Relaxed surfaces of ScTa2C3 (Immm)

Miller indices refer to the conventional cell with roughly a = 3.2 Å, b = 4.5 Å, c = 9.6 Å. A slab's termination, or an adsorbate's site, needn't be the most stable one. Unless it was free, the lattice is the bulk crystal's, which may come from another functional.

A (010) slab (15 C, 5 Sc and 10 Ta atoms), relaxed in r2SCAN:
30
Lattice="3.1797 0 0 0 9.5771 0 0 0 23.868" pbc="T T F"
Sc 0 0 7.393
C 1.59 4.789 7.421
C 1.59 1.699 7.458
C 1.59 7.878 7.458
Ta 0 3.209 7.627
Ta 0 6.368 7.627
C 0 0 9.643
Ta 1.59 1.53 9.72
C 0 3.148 9.676
Sc 1.59 4.789 9.745
C 0 6.429 9.676
Ta 1.59 8.047 9.72
Sc 0 0 11.934
C 1.59 1.643 11.934
Ta 0 3.196 11.934
C 1.59 4.789 11.934
Ta 0 6.381 11.934
C 1.59 7.934 11.934
Ta 1.59 1.53 14.148
Sc 1.59 4.789 14.123
Ta 1.59 8.047 14.148
C 0 0 14.225
C 0 3.148 14.192
C 0 6.429 14.192
Ta 0 3.209 16.24
Ta 0 6.368 16.24
C 1.59 1.699 16.41
C 1.59 4.789 16.447
C 1.59 7.878 16.41
Sc 0 0 16.475

A (103) slab (15 C, 5 Sc and 10 Ta atoms), relaxed in r2SCAN:
30
Lattice="4.484 0 0 -2.242 6.7586 0 0 0 23.99" pbc="T T F"
C 0 6.716 7.426
C 0 2.283 7.512
Sc 2.242 2.274 7.465
C 2.242 4.573 7.51
Ta 0 4.548 7.633
Ta 0 0.009 7.65
C 0 0.042 9.705
C 0 4.496 9.679
Sc 2.242 0.056 9.79
Ta 0 2.264 9.759
C 2.242 2.322 9.764
Ta 2.242 4.511 9.8
Ta 0 0.026 11.992
C 2.242 0.072 12.03
C 0 2.252 11.96
Ta 2.242 2.299 11.998
Sc 0 4.542 11.995
C 2.242 4.542 11.995
C 0 0.003 14.226
Ta 2.242 0.061 14.231
Sc 0 2.268 14.2
Ta 2.242 4.572 14.19
C 2.242 2.283 14.285
C 0 4.587 14.311
Ta 2.242 2.316 16.34
Ta 0 4.535 16.357
C 2.242 0.042 16.478
Sc 0 0.051 16.525
C 2.242 4.51 16.48
C 0 2.367 16.564
